Relaxed structures from a DFT study of one H2 molecule in amorphous GeS2

They can include metastable forms, forms that only their symmetry keeps from distorting, and reference structures, such as a clean host or a free molecule. Many lattices were held, and may come from another functional. Learned potentials proposed many of the starting structures, and made any amorphous part.

A cell of the film with one added H2 (34 Ge, 2 H and 68 S atoms), relaxed in r2SCAN+rVV10:
104
Lattice="14.2272 -0.506 -0.2694 -0.4962 14.2241 -0.0402 -0.2698 -0.0432 13.937" pbc="T T T"
Ge 9.917 1.568 0.129
Ge 12.769 3.241 0.197
Ge 2.486 8.915 0.183
Ge 6.864 1.449 0.306
H 11.151 12.729 0.467
S 8.553 10.118 0.728
S 13.559 1.227 0.787
S 4.752 1.533 0.903
H 10.643 12.517 0.973
S -0.087 5.416 1.095
S 8.679 6.368 1.132
S 11.842 8.673 1.248
S 10.902 3.324 1.383
Ge 11.028 6.158 1.534
S 5.734 8.124 1.537
S 5.479 11.881 1.626
S 8.333 1.091 1.841
Ge 7.964 8.268 1.899
S 5.401 4.944 1.987
S -0.285 12.205 2.18
S 2.655 9.459 2.372
Ge 4.855 9.9 2.478
Ge 4.533 2.997 2.582
S 2.328 2.644 2.702
Ge 12.577 10.224 2.786
S 2.095 6.252 3.619
S 10.712 10.963 3.74
S 11.395 6.304 3.847
Ge 1.212 11.37 3.77
Ge 5.917 12.272 3.761
S 12.006 0.214 3.947
S 13.605 3.476 3.895
S 8.077 12.684 3.958
Ge 6.196 4.919 4.097
S 8.303 8.52 4.078
Ge 1.6 4.147 4.17
S 8.381 4.719 4.39
S -0.274 9.656 4.384
S 4.63 13.917 4.481
S 5.516 2.852 4.568
S 5.31 10.296 4.614
Ge 9.431 6.683 4.692
Ge 11.419 12.553 5.118
Ge 13.082 1.741 5.198
S 5.4 6.574 5.371
Ge 3.212 6.188 5.547
S 8.281 1.288 6.052
S 13.367 11.988 6.056
Ge 8.125 13.299 6.087
S 2.538 4.154 6.202
S 0.708 1.39 6.401
S 11.479 2.45 6.565
Ge 4.788 13.465 6.654
S 9.488 7.425 6.834
S 2.484 7.838 6.877
S 2.9 12.334 6.897
S 10.073 12.668 6.927
S 13.043 5.891 6.983
S 13.537 13.67 7.234
S 6.564 12.238 7.265
S 7.019 4.065 7.601
Ge 7.177 1.864 7.88
Ge 12.411 3.953 7.916
S 5.099 1.019 7.996
Ge 11.208 6.648 8.012
S 5.721 8.408 8.242
Ge 3.758 7.495 8.667
S 10.715 4.748 9.124
S 3.823 5.308 9.069
S 0.755 11.038 9.084
Ge 2.635 12.233 9.092
S -0.205 3.311 9.231
S 11.988 8.293 9.358
S 8.576 9.367 9.429
Ge 5.928 4.677 9.453
S 8.45 1.367 9.675
S 2.563 -0.045 10.046
S 4.562 11.58 10.039
Ge 6.884 8.096 10.108
S 2.618 8.397 10.358
S 7.344 5.957 10.616
S 5.208 2.949 10.689
Ge 10.319 8.86 10.72
S 0.25 11.174 11.066
S 13.379 -0.134 11.19
Ge 7.018 1.819 11.296
Ge -0.304 4.036 11.313
S 0.019 6.219 11.257
Ge 4.081 9.788 11.251
Ge 0.53 13.372 11.402
S 11.925 3.156 11.983
S 5.97 8.895 11.97
S 10.874 10.604 12.033
S 9.748 7.458 12.364
S 6.445 0.021 12.461
S 1.361 3.099 12.453
S 7.766 3.047 13.065
Ge 0.251 1.28 13.188
S 3.25 10.583 13.159
Ge 0.537 6.59 13.369
S 1.199 13.848 13.486
S 0.068 8.76 13.633
Ge 10.08 9.285 13.653
S 2.752 6.741 13.764

A cell of the film with one added H2 (34 Ge, 2 H and 68 S atoms), relaxed in r2SCAN+rVV10:
104
Lattice="14.2272 -0.506 -0.2694 -0.4962 14.2241 -0.0402 -0.2698 -0.0432 13.937" pbc="T T T"
Ge 9.954 1.567 0.123
Ge 12.743 3.366 0.13
Ge 6.909 1.366 0.324
Ge 2.563 8.945 0.289
S 8.621 10.048 0.698
S 13.512 1.364 0.754
S 4.797 1.438 0.923
S -0.068 5.456 1.091
S 8.684 6.273 1.115
S 11.768 12.363 1.135
S 10.887 3.41 1.336
S 11.811 8.665 1.339
Ge 11.026 6.121 1.495
S 5.776 8.07 1.529
S 5.647 11.816 1.653
S 8.402 1.03 1.843
Ge 7.998 8.197 1.854
S 5.431 4.88 1.984
S 2.732 9.569 2.416
Ge -0.43 13.511 2.425
Ge 4.929 9.854 2.501
Ge 12.043 10.634 2.458
Ge 4.572 2.93 2.576
S 2.363 2.611 2.691
S -0.087 11.396 3.312
S 2.09 6.209 3.669
S 11.429 6.191 3.802
Ge 6.025 12.212 3.794
S 13.666 3.303 3.953
S 8.336 8.415 4.039
S 8.176 12.671 4.019
S 12.283 -0.043 4.061
Ge 6.223 4.853 4.095
Ge 1.652 4.085 4.195
S 10.786 10.592 4.311
S 8.407 4.628 4.396
S 4.663 13.819 4.497
S 5.545 2.782 4.564
S 5.437 10.231 4.635
Ge 9.472 6.588 4.657
Ge 13.26 1.589 5.317
S 5.431 6.517 5.361
Ge 11.489 12.389 5.397
Ge 3.246 6.134 5.577
H 13.084 8.678 5.593
H 13.668 8.773 6.048
S 8.293 1.273 6.082
Ge 8.152 13.289 6.141
S 2.604 4.082 6.217
S 13.371 11.915 6.487
S 0.856 1.261 6.585
S 11.584 2.271 6.604
Ge 4.808 13.414 6.677
S 9.539 7.363 6.786
S 13.067 5.78 6.916
S 2.525 7.767 6.928
S 2.901 12.337 6.992
S 10.075 12.747 7.103
S 6.591 12.203 7.295
S 13.562 13.676 7.502
S 7.006 4.04 7.639
Ge 7.184 1.841 7.907
Ge 12.454 3.867 7.897
S 5.117 0.978 8.011
Ge 11.249 6.566 7.957
S 5.773 8.284 8.268
Ge 3.795 7.42 8.719
S 10.727 4.664 9.054
S 3.817 5.232 9.124
S -0.112 3.329 9.245
S 0.868 10.987 9.189
Ge 2.737 12.202 9.201
S 12.046 8.194 9.311
S 8.637 9.23 9.404
Ge 5.922 4.609 9.508
S 8.47 1.333 9.69
S 4.692 11.498 10.034
Ge 6.935 8.002 10.138
S 2.678 -0.119 10.264
S 2.704 8.343 10.423
S 5.213 2.864 10.728
S 7.334 5.863 10.701
Ge 10.386 8.748 10.693
S 0.235 11.135 11.13
S 13.392 -0.138 11.181
Ge 7.038 1.749 11.316
Ge -0.248 4.076 11.312
S 0.107 6.252 11.277
Ge 4.171 9.746 11.294
Ge 0.52 13.323 11.488
S 11.94 3.243 11.916
S 6.07 8.86 11.996
S 10.953 10.482 12.009
S 9.82 7.342 12.339
S 6.506 -0.062 12.48
S 1.382 3.086 12.469
S 7.775 2.988 13.083
Ge 0.208 1.309 13.188
S 3.321 10.579 13.168
Ge 0.601 6.646 13.396
Ge 10.134 9.172 13.621
S 1.055 13.811 13.63
S 0.133 8.797 13.715
S 2.8 6.762 13.824

A cell of the film with one added H2 (34 Ge, 2 H and 68 S atoms), relaxed in r2SCAN+rVV10:
104
Lattice="14.2272 -0.506 -0.2694 -0.4962 14.2241 -0.0402 -0.2698 -0.0432 13.937" pbc="T T T"
Ge 9.933 1.543 0.158
Ge 12.788 3.217 0.202
Ge 2.489 8.898 0.176
Ge 6.877 1.472 0.306
S 8.57 10.119 0.746
S 13.588 1.207 0.796
S 4.761 1.562 0.888
S -0.082 5.407 1.09
S 8.685 6.375 1.152
S 11.849 8.638 1.249
S 10.923 3.298 1.393
S 5.741 8.128 1.54
Ge 11.032 6.153 1.552
S 5.452 11.887 1.611
S 8.325 1.132 1.863
Ge 7.967 8.274 1.921
S 5.414 4.959 1.992
S -0.305 12.186 2.096
S 2.649 9.451 2.363
Ge 4.846 9.903 2.467
Ge 4.539 3.014 2.579
S 2.335 2.661 2.696
Ge 12.572 10.223 2.754
S 2.101 6.262 3.621
S 10.703 10.999 3.666
Ge 1.204 11.408 3.708
Ge 5.896 12.281 3.744
S 12.009 0.234 3.919
S 13.609 3.491 3.893
S 11.403 6.311 3.865
S 8.057 12.69 3.923
Ge 6.206 4.924 4.101
S 8.305 8.524 4.101
Ge 1.604 4.157 4.169
S 8.391 4.723 4.401
S -0.269 9.701 4.376
S 4.615 13.93 4.466
S 5.52 2.858 4.565
S 5.299 10.305 4.602
Ge 9.438 6.688 4.708
Ge 11.413 12.563 5.072
Ge 13.083 1.75 5.185
S 5.408 6.577 5.375
Ge 3.22 6.191 5.547
S 8.277 1.294 6.036
S 13.363 11.995 6.01
Ge 8.113 13.304 6.05
S 2.543 4.157 6.2
S 0.705 1.392 6.388
S 11.479 2.447 6.555
Ge 4.778 13.474 6.638
S 9.501 7.424 6.853
S 2.494 7.836 6.884
S 2.897 12.332 6.879
S 10.062 12.666 6.876
S 13.054 5.877 7.009
S 6.557 12.245 7.238
S 13.525 13.666 7.207
S 7.035 4.061 7.607
Ge 7.18 1.857 7.873
Ge 12.412 3.932 7.924
S 5.098 1.023 7.988
Ge 11.213 6.628 8.032
S 5.733 8.405 8.245
Ge 3.771 7.487 8.669
S 10.711 4.722 9.13
S 3.836 5.298 9.066
S 0.758 11.019 9.087
H 12.065 11.406 9.131
Ge 2.631 12.226 9.072
S -0.213 3.273 9.233
S 12 8.255 9.393
S 8.592 9.374 9.437
H 11.606 11.95 9.358
Ge 5.941 4.672 9.457
S 8.457 1.339 9.66
S 2.556 -0.052 10.023
S 4.556 11.576 10.029
Ge 6.898 8.099 10.11
S 2.631 8.381 10.363
S 7.353 5.959 10.621
S 5.232 2.942 10.696
Ge 10.325 8.85 10.736
S 0.317 11.144 11.085
S 13.402 -0.163 11.214
S 0.037 6.186 11.246
Ge 4.087 9.785 11.248
Ge 7.046 1.809 11.294
Ge -0.293 4.003 11.313
Ge 0.556 13.35 11.408
S 11.939 3.127 11.99
S 5.983 8.907 11.968
S 10.893 10.583 12.062
S 9.732 7.444 12.369
S 6.466 0.022 12.476
S 1.379 3.081 12.453
S 7.81 3.04 13.052
Ge 0.283 1.258 13.2
S 3.261 10.567 13.164
Ge 0.547 6.568 13.357
S 1.248 13.837 13.484
S 0.073 8.738 13.615
Ge 10.08 9.259 13.664
S 2.76 6.726 13.762

A cell of the film with one added H2 (34 Ge, 2 H and 68 S atoms), relaxed in r2SCAN+rVV10:
104
Lattice="14.2272 -0.506 -0.2694 -0.4962 14.2241 -0.0402 -0.2698 -0.0432 13.937" pbc="T T T"
Ge 9.923 1.535 0.16
Ge 12.773 3.224 0.19
Ge 2.487 8.907 0.197
Ge 6.868 1.476 0.308
S 8.567 10.123 0.727
S 13.565 1.205 0.76
S 4.75 1.581 0.872
S -0.094 5.409 1.09
S 8.672 6.375 1.126
S 11.835 8.632 1.238
S 10.914 3.293 1.392
Ge 11.016 6.14 1.535
S 5.736 8.14 1.538
S 5.482 11.893 1.644
S 8.311 1.108 1.863
Ge 7.966 8.276 1.899
S 5.4 4.97 1.993
H 2.553 13.469 2.12
S -0.257 12.123 2.214
S 2.662 9.457 2.386
Ge 4.858 9.909 2.492
Ge 4.528 3.022 2.573
S 2.322 2.687 2.685
H 2.227 13.845 2.676
Ge 12.568 10.165 2.794
S 2.086 6.28 3.627
S 10.704 10.979 3.684
S 11.388 6.29 3.847
Ge 5.934 12.275 3.779
S 12.025 0.213 3.924
S 13.605 3.482 3.891
Ge 1.182 11.271 3.853
S 8.095 12.684 3.966
Ge 6.193 4.929 4.101
S 8.306 8.522 4.078
Ge 1.598 4.173 4.169
S 8.377 4.721 4.39
S -0.333 9.563 4.412
S 4.689 13.936 4.526
S 5.508 2.86 4.56
S 5.321 10.299 4.627
Ge 9.428 6.683 4.694
Ge 11.432 12.544 5.081
Ge 13.098 1.736 5.184
S 5.4 6.582 5.379
Ge 3.21 6.206 5.55
S 13.381 11.965 6.015
S 8.3 1.286 6.066
Ge 8.153 13.297 6.094
S 2.536 4.17 6.199
S 0.729 1.373 6.37
S 11.496 2.431 6.558
Ge 4.83 13.45 6.688
S 9.486 7.426 6.836
S 2.481 7.85 6.886
S 2.949 12.302 6.892
S 10.111 12.665 6.909
S 13.039 5.889 6.972
S 13.562 13.645 7.195
S 6.611 12.23 7.293
S 7.019 4.057 7.594
Ge 7.196 1.861 7.894
Ge 12.416 3.947 7.902
S 5.127 1 8.032
Ge 11.205 6.64 8.009
S 5.717 8.433 8.241
Ge 3.762 7.505 8.669
S 0.773 11.008 9.048
S 10.714 4.733 9.109
S 3.834 5.315 9.06
Ge 2.644 12.216 9.079
S -0.195 3.319 9.221
Ge 5.939 4.686 9.446
S 11.988 8.281 9.357
S 8.58 9.39 9.428
S 8.479 1.385 9.686
S 2.546 -0.054 9.998
Ge 6.889 8.112 10.099
S 4.56 11.589 10.065
S 2.627 8.392 10.37
S 7.366 5.973 10.589
S 5.232 2.973 10.709
Ge 10.32 8.859 10.715
S 0.23 11.165 11.018
S 13.363 -0.127 11.138
Ge 7.044 1.836 11.303
Ge -0.305 4.037 11.305
S 0.018 6.22 11.256
Ge 4.085 9.787 11.264
Ge 0.504 13.365 11.344
S 11.922 3.156 11.976
S 5.979 8.893 11.972
S 10.892 10.59 12.042
S 9.732 7.452 12.349
S 1.356 3.087 12.438
S 6.454 0.041 12.467
Ge 0.237 1.262 13.147
S 7.809 3.049 13.072
S 3.246 10.578 13.17
Ge 0.533 6.588 13.369
S 1.168 13.815 13.43
S 0.07 8.758 13.643
Ge 10.078 9.265 13.648
S 2.749 6.734 13.766

A cell of the film with one added H2 (34 Ge, 2 H and 68 S atoms), relaxed in r2SCAN+rVV10:
104
Lattice="14.2272 -0.506 -0.2694 -0.4962 14.2241 -0.0402 -0.2698 -0.0432 13.937" pbc="T T T"
Ge 2.478 8.864 0.214
Ge 6.874 1.467 0.31
Ge 9.933 1.495 0.266
Ge 12.738 3.198 0.313
S 8.563 10.13 0.722
S 13.563 1.185 0.855
S 4.749 1.573 0.859
S 8.674 6.38 1.123
S -0.13 5.388 1.212
S 11.812 8.62 1.274
S 10.89 3.256 1.527
S 5.742 8.118 1.541
Ge 11.011 6.13 1.554
S 5.455 11.867 1.66
S 8.263 1.082 1.911
Ge 7.97 8.28 1.897
S 5.41 4.938 1.993
S -0.273 12.125 2.085
S 2.663 9.406 2.403
Ge 4.855 9.876 2.504
Ge 4.546 2.988 2.582
S 2.345 2.617 2.746
Ge 12.595 10.189 2.77
S 2.135 6.22 3.624
S 10.741 10.989 3.69
Ge 1.236 11.361 3.708
Ge 5.914 12.24 3.795
S 11.404 6.324 3.865
S 12.023 0.218 3.989
S 13.628 3.49 3.98
S 8.083 12.617 3.971
Ge 6.247 4.884 4.083
S 8.322 8.536 4.073
Ge 1.628 4.128 4.211
S 8.435 4.71 4.349
S -0.252 9.672 4.399
S 5.572 2.813 4.546
S 4.651 13.892 4.535
S 5.303 10.263 4.642
Ge 9.433 6.693 4.697
Ge 11.454 12.531 5.121
Ge 13.073 1.747 5.261
S 5.474 6.535 5.369
Ge 3.282 6.178 5.533
S 13.414 11.984 6.046
S 8.316 1.205 6.055
Ge 8.155 13.22 6.102
S 2.606 4.155 6.226
S 0.692 1.411 6.488
S 11.434 2.437 6.595
Ge 4.827 13.432 6.705
S 9.42 7.42 6.85
S 2.606 7.884 6.809
S 2.933 12.308 6.944
S 10.106 12.585 6.931
S 12.932 5.869 6.971
S 6.593 12.179 7.296
S 13.533 13.642 7.267
S 7.157 4.002 7.561
Ge 7.263 1.808 7.903
Ge 12.325 3.949 7.965
Ge 11.138 6.653 8.036
S 5.177 0.984 8.06
S 5.788 8.487 8.22
H 1.359 5.579 8.595
Ge 3.851 7.516 8.616
S 4.002 5.328 9.018
H 1.147 6.169 8.997
S 13.87 2.765 9.067
S 0.763 11.027 9.131
Ge 2.649 12.212 9.137
S 10.653 4.77 9.184
S 11.979 8.303 9.342
Ge 6.101 4.699 9.396
S 8.604 9.485 9.477
S 8.552 1.335 9.694
S 2.572 -0.057 10.072
Ge 6.945 8.138 10.079
S 4.567 11.562 10.107
S 2.651 8.349 10.308
S 7.537 6.011 10.491
S 5.357 3.012 10.684
Ge 10.35 8.9 10.736
Ge 13.807 3.539 11.134
S 0.261 11.17 11.113
S 13.381 -0.152 11.236
Ge 7.125 1.826 11.31
Ge 4.09 9.728 11.26
S -0.194 6.244 11.401
Ge 0.543 13.372 11.442
S 5.971 8.801 11.963
S 11.839 3.111 12.112
S 10.934 10.612 12.081
S 9.768 7.473 12.354
S 6.478 0.042 12.462
S 1.288 3.137 12.508
S 7.872 3.02 13.102
Ge 0.237 1.278 13.234
S 3.256 10.51 13.174
Ge 0.456 6.572 13.478
S 1.223 13.876 13.515
S 0.045 8.753 13.736
Ge 10.091 9.28 13.664
S 2.691 6.682 13.777

A cell of the film with one added H2 (34 Ge, 2 H and 68 S atoms), relaxed in r2SCAN+rVV10:
104
Lattice="14.2272 -0.506 -0.2694 -0.4962 14.2241 -0.0402 -0.2698 -0.0432 13.937" pbc="T T T"
Ge 9.862 1.509 0.133
Ge 2.377 8.926 0.143
Ge 6.8 1.462 0.238
Ge 12.684 3.23 0.172
S 13.502 1.222 0.74
S 8.47 10.121 0.655
S 4.684 1.59 0.808
S -0.199 5.428 1.076
S 8.574 6.368 1.051
S 11.725 8.622 1.188
S 10.825 3.279 1.374
Ge 10.917 6.13 1.462
S 5.643 8.127 1.47
S 5.387 11.886 1.575
S 8.225 1.088 1.809
Ge 7.876 8.27 1.828
S 5.319 4.967 1.983
S -0.386 12.156 2.016
S 2.563 9.465 2.33
Ge 4.763 9.901 2.415
Ge 4.477 3 2.537
S 2.275 2.633 2.669
Ge 12.495 10.198 2.684
S 2.051 6.235 3.592
S 10.641 10.982 3.619
Ge 1.115 11.411 3.656
Ge 5.841 12.254 3.712
S 11.319 6.299 3.774
S 11.949 0.214 3.897
S 13.556 3.474 3.869
S 8.006 12.645 3.892
S 8.229 8.52 4.006
Ge 1.553 4.131 4.143
Ge 6.14 4.899 4.076
S 8.332 4.715 4.323
S -0.346 9.683 4.309
S 4.565 13.898 4.45
S 5.476 2.818 4.513
Ge 9.361 6.687 4.628
S 5.229 10.275 4.552
Ge 11.367 12.531 5.035
Ge 13.022 1.735 5.16
S 5.356 6.54 5.374
Ge 3.164 6.165 5.52
S 8.238 1.232 5.991
S 13.322 11.968 5.963
Ge 8.075 13.244 6.024
S 2.495 4.129 6.172
S 0.642 1.379 6.367
S 11.416 2.444 6.524
Ge 4.739 13.426 6.617
S 9.41 7.439 6.769
S 2.411 7.813 6.834
S 12.959 5.903 6.925
S 2.859 12.284 6.861
S 10.027 12.608 6.85
S 6.516 12.19 7.21
S 13.47 13.635 7.168
S 6.994 4.008 7.502
Ge 7.146 1.816 7.823
Ge 12.339 3.963 7.865
S 5.07 0.974 7.969
Ge 11.122 6.656 7.954
S 5.636 8.481 8.167
Ge 3.707 7.508 8.611
S 3.827 5.323 9.026
S 0.692 11.031 9.049
S 10.635 4.755 9.066
Ge 2.583 12.209 9.055
S -0.278 3.342 9.201
Ge 5.938 4.683 9.349
S 11.902 8.311 9.289
S 8.494 9.464 9.383
S 8.437 1.337 9.612
S 2.513 -0.052 9.977
Ge 6.831 8.126 10.002
S 4.502 11.564 10.028
S 2.541 8.382 10.298
S 7.436 5.997 10.365
S 5.223 2.968 10.614
Ge 10.24 8.893 10.652
Ge 13.823 3.558 11.014
S 0.176 11.192 11.025
S 13.329 -0.107 11.125
Ge 7.012 1.809 11.233
S -0.125 6.254 11.238
Ge 4.011 9.752 11.21
Ge 0.474 13.392 11.342
S 5.886 8.798 11.9
S 11.831 3.153 11.958
S 10.818 10.609 11.995
S 9.656 7.468 12.272
S 6.387 0.026 12.399
S 1.275 3.144 12.418
H 5.346 5.106 12.723
H 5.327 5.837 12.869
S 7.769 3.021 13.005
Ge 0.19 1.301 13.132
S 3.181 10.563 13.111
Ge 0.399 6.619 13.349
S 1.15 13.879 13.422
S -0.045 8.797 13.602
Ge 9.991 9.272 13.583
S 2.614 6.748 13.739

A cell of the film with one added H2 (34 Ge, 2 H and 68 S atoms), relaxed in r2SCAN+rVV10:
104
Lattice="13.929 0.1517 0.3745 0.147 13.489 0.2666 0.3714 0.2651 14.7419" pbc="T T T"
S 8.276 0.448 0.32
Ge 8.755 6.294 0.503
Ge 6.319 1.285 0.71
S 1.337 10.835 0.929
S 12.042 2.135 0.992
S 3.118 2.82 1
S 10.039 7.804 1.541
S 4.707 5.814 1.723
Ge 2.667 6.708 1.796
S 13.16 8.384 2.16
S 8.314 5.006 2.289
S 1.084 0.739 2.627
Ge 0.914 9.436 2.603
S 1.292 5.198 2.695
Ge 12.812 1.054 2.793
S 5.98 1.851 2.85
S 11.846 12.618 2.81
S 11.856 5.023 2.867
Ge 9.995 6.219 3.116
S 2.815 8.424 3.207
Ge 13.378 6.536 3.373
S 7.205 8.845 3.364
S 4.883 11.731 4.146
S 8.17 12.439 4.227
S 10.71 9.801 4.265
S 6.026 7.52 4.405
Ge 6.209 13.521 4.358
S 3.126 3.005 4.484
S 0.442 10.588 4.47
Ge 6.842 10.692 4.561
Ge 12.255 11.36 4.596
Ge 1.394 1.63 4.652
H 8.51 2.375 4.698
S 12.028 1.802 4.772
H 8.753 2.073 5.336
S 9.619 6.724 5.256
S 13.511 3.025 5.478
S 13.315 7.176 5.509
Ge 11.318 8.132 5.59
S 5.813 1.016 6.096
S 2.128 13.324 6.109
S 5.46 4.7 6.17
Ge 3.417 3.848 6.521
S 11.705 12.402 6.516
Ge 6.221 8.099 6.59
S 7.217 10.068 6.681
S 1.932 5.492 6.833
Ge 3.804 0.518 6.931
S 4.093 8.584 7.142
S 9.594 3.883 7.837
S 11.278 8.601 7.767
S 7.44 6.882 8.037
Ge 11.611 10.773 8.024
S 3.22 2.321 8.138
Ge 3.085 6.9 8.15
S 4.474 12.115 8.231
Ge 6.074 5.142 8.263
S 8.358 0.431 9.007
S 13.702 10.821 9.066
S 11.959 0.752 9.322
Ge 8.512 2.616 9.332
S 12.726 4.456 9.32
S 1.465 7.926 9.326
S 4.355 5.73 9.534
S 6.436 3.367 9.557
S 10.102 10.993 9.601
Ge 10.564 4.587 9.729
Ge 13.725 12.851 9.733
Ge 3.147 11.787 9.98
S 1.58 13.449 10.288
S 1.713 4.544 10.443
S 9.839 6.589 10.365
Ge 10.253 13.077 10.41
Ge 2.554 9.438 10.568
S 4.56 8.644 10.983
S 9.768 3.017 11.118
Ge 13.507 4.599 11.413
S 7.482 10.071 11.648
S 4.456 12.309 11.733
S 3.758 2.205 12.105
Ge 5.341 10.313 12.226
S 12.881 2.633 12.318
S 13.059 6.609 12.276
Ge 2.703 4.148 12.38
Ge 10.837 6.769 12.361
S 1.362 9.979 12.399
S 10.475 13.056 12.551
S 4.319 5.568 12.922
S 10.64 8.906 12.936
Ge 8.188 12.86 13.437
Ge 8.508 9.369 13.53
S 10.186 5.222 13.827
S 1.113 4.375 13.948
S 1.405 0.58 14.079
Ge 3.467 1.492 14.186
Ge 14.047 2.553 14.225
S 7.413 7.537 14.229
Ge 2.635 9.652 14.227
S 6.809 3.544 14.403
S 4.851 10.006 14.373
S 2.16 7.521 14.57
Ge 4.884 4.545 14.836
S 8.6 11.023 14.929
S 5.232 13.574 15.009

A cell of the film with one added H2 (34 Ge, 2 H and 68 S atoms), relaxed in r2SCAN+rVV10:
104
Lattice="13.929 0.1517 0.3745 0.147 13.489 0.2666 0.3714 0.2651 14.7419" pbc="T T T"
S 8.265 0.44 0.306
Ge 8.774 6.262 0.511
Ge 6.318 1.294 0.703
S 1.342 10.841 0.934
S 12.03 2.135 0.994
S 3.112 2.833 1.005
S 10.052 7.782 1.544
S 4.708 5.827 1.733
Ge 2.67 6.72 1.809
S 13.16 8.389 2.169
S 8.337 4.979 2.298
S 1.076 0.746 2.637
Ge 0.913 9.444 2.609
S 1.3 5.207 2.707
Ge 12.804 1.058 2.798
S 5.987 1.862 2.844
S 11.842 12.619 2.815
S 11.875 5.018 2.885
Ge 10.009 6.204 3.125
S 2.815 8.436 3.219
S 7.206 8.853 3.347
Ge 13.387 6.543 3.385
S 4.876 11.736 4.131
S 8.163 12.448 4.194
S 10.709 9.804 4.273
Ge 6.201 13.527 4.341
S 6.036 7.524 4.396
S 3.119 3.004 4.488
S 0.442 10.597 4.475
Ge 6.839 10.701 4.539
Ge 12.253 11.364 4.604
Ge 1.387 1.628 4.666
S 12.015 1.801 4.779
S 9.625 6.725 5.26
S 13.498 3.017 5.495
S 13.321 7.186 5.519
Ge 11.321 8.136 5.597
S 5.826 1.013 6.087
S 5.458 4.721 6.15
S 2.139 13.326 6.118
Ge 3.42 3.862 6.516
S 11.712 12.404 6.527
Ge 6.226 8.118 6.577
S 7.219 10.088 6.661
S 1.936 5.506 6.832
Ge 3.817 0.53 6.932
S 4.099 8.602 7.134
S 9.595 3.88 7.818
S 11.284 8.6 7.773
S 7.448 6.905 8.023
Ge 11.61 10.773 8.034
S 3.235 2.336 8.136
Ge 3.094 6.915 8.143
Ge 6.085 5.164 8.239
S 4.491 12.132 8.239
S 8.368 0.432 8.974
S 13.695 10.819 9.087
S 11.957 0.748 9.334
Ge 8.51 2.615 9.313
S 12.732 4.448 9.305
S 1.478 7.939 9.325
S 6.44 3.393 9.535
S 4.368 5.744 9.521
S 10.086 10.991 9.595
Ge 10.568 4.58 9.711
Ge 13.729 12.853 9.738
Ge 3.162 11.795 9.985
S 1.589 13.454 10.287
S 1.718 4.56 10.442
S 9.839 6.576 10.359
Ge 10.242 13.073 10.409
Ge 2.569 9.446 10.571
S 4.572 8.646 10.988
S 9.771 3.011 11.098
Ge 13.509 4.597 11.398
H 6.878 1.302 11.716
S 7.495 10.048 11.677
S 4.477 12.311 11.739
H 6.889 1.999 11.993
S 3.725 2.221 12.107
Ge 5.352 10.309 12.239
S 12.887 2.634 12.312
S 13.06 6.606 12.256
Ge 2.685 4.167 12.391
Ge 10.839 6.749 12.355
S 1.377 9.987 12.403
S 10.45 13.057 12.55
S 4.315 5.574 12.929
S 10.648 8.883 12.934
Ge 8.178 12.768 13.482
Ge 8.526 9.338 13.555
S 10.207 5.199 13.827
S 1.095 4.389 13.959
S 1.396 0.59 14.096
Ge 3.455 1.508 14.189
Ge 14.038 2.562 14.229
S 7.43 7.502 14.233
Ge 2.642 9.657 14.236
S 6.815 3.575 14.432
S 4.859 10.004 14.385
S 2.162 7.528 14.581
Ge 4.879 4.56 14.847
S 8.662 10.966 14.98
S 5.229 13.593 14.994

A cell of the film with one added H2 (34 Ge, 2 H and 68 S atoms), relaxed in r2SCAN+rVV10:
104
Lattice="13.929 0.1517 0.3745 0.147 13.489 0.2666 0.3714 0.2651 14.7419" pbc="T T T"
S 8.274 0.457 0.297
Ge 8.753 6.304 0.502
Ge 6.315 1.287 0.697
S 1.328 10.831 0.926
S 12.049 2.152 1.009
S 3.115 2.821 0.992
S 10.04 7.814 1.538
S 4.698 5.817 1.711
Ge 2.654 6.702 1.789
S 13.153 8.38 2.163
S 8.297 5.03 2.292
S 1.096 0.741 2.626
Ge 0.909 9.432 2.602
S 1.281 5.19 2.689
Ge 12.823 1.071 2.81
H 9.424 1.502 2.811
S 5.969 1.842 2.837
S 11.861 12.631 2.817
S 11.837 5.024 2.882
Ge 9.983 6.235 3.119
S 2.808 8.416 3.203
H 9.423 2.073 3.291
Ge 13.37 6.532 3.377
S 7.189 8.823 3.352
S 4.883 11.72 4.136
S 8.172 12.417 4.176
S 10.713 9.808 4.268
Ge 6.216 13.507 4.332
S 6.02 7.504 4.413
S 3.159 3.015 4.476
S 0.445 10.585 4.472
Ge 6.841 10.678 4.539
Ge 1.436 1.627 4.648
Ge 12.259 11.366 4.601
S 12.065 1.81 4.805
S 9.61 6.741 5.26
S 13.559 3.019 5.502
S 13.312 7.174 5.513
Ge 11.318 8.138 5.594
S 5.86 0.994 6.082
S 2.187 13.315 6.085
S 5.489 4.698 6.184
Ge 3.44 3.854 6.515
S 11.708 12.405 6.522
Ge 6.225 8.104 6.591
S 7.228 10.07 6.662
S 1.951 5.498 6.813
Ge 3.848 0.521 6.924
S 4.099 8.599 7.147
S 9.574 3.868 7.85
S 11.282 8.602 7.771
Ge 11.61 10.775 8.028
S 3.244 2.322 8.125
Ge 3.087 6.909 8.141
S 7.438 6.9 8.055
Ge 6.08 5.152 8.281
S 4.515 12.134 8.253
S 8.338 0.428 9.046
S 13.7 10.825 9.072
S 11.952 0.752 9.329
S 12.715 4.45 9.319
S 1.463 7.929 9.316
Ge 8.498 2.613 9.361
S 4.346 5.736 9.534
S 6.433 3.39 9.597
S 10.095 10.994 9.599
Ge 10.555 4.583 9.733
Ge 13.721 12.855 9.736
Ge 3.152 11.796 9.975
S 1.585 13.463 10.269
S 1.705 4.537 10.432
S 9.831 6.585 10.368
Ge 10.251 13.073 10.42
Ge 2.55 9.444 10.56
S 4.556 8.65 10.976
S 9.77 3.016 11.134
Ge 13.5 4.595 11.411
S 7.474 10.073 11.644
S 4.438 12.308 11.748
S 3.755 2.205 12.099
Ge 5.334 10.313 12.228
S 12.873 2.633 12.326
S 13.057 6.61 12.267
Ge 2.697 4.147 12.37
Ge 10.835 6.769 12.361
S 1.357 9.98 12.391
S 10.481 13.039 12.56
S 4.313 5.569 12.911
S 10.638 8.909 12.931
Ge 8.189 12.854 13.427
Ge 8.506 9.372 13.524
S 10.191 5.227 13.836
S 1.112 4.378 13.941
S 1.4 0.58 14.076
Ge 3.462 1.491 14.179
Ge 14.045 2.555 14.23
S 7.413 7.537 14.216
Ge 2.626 9.649 14.222
S 6.806 3.548 14.395
S 4.843 9.996 14.374
S 2.146 7.519 14.564
Ge 4.879 4.546 14.826
S 8.592 11.021 14.928
S 5.229 13.574 14.998
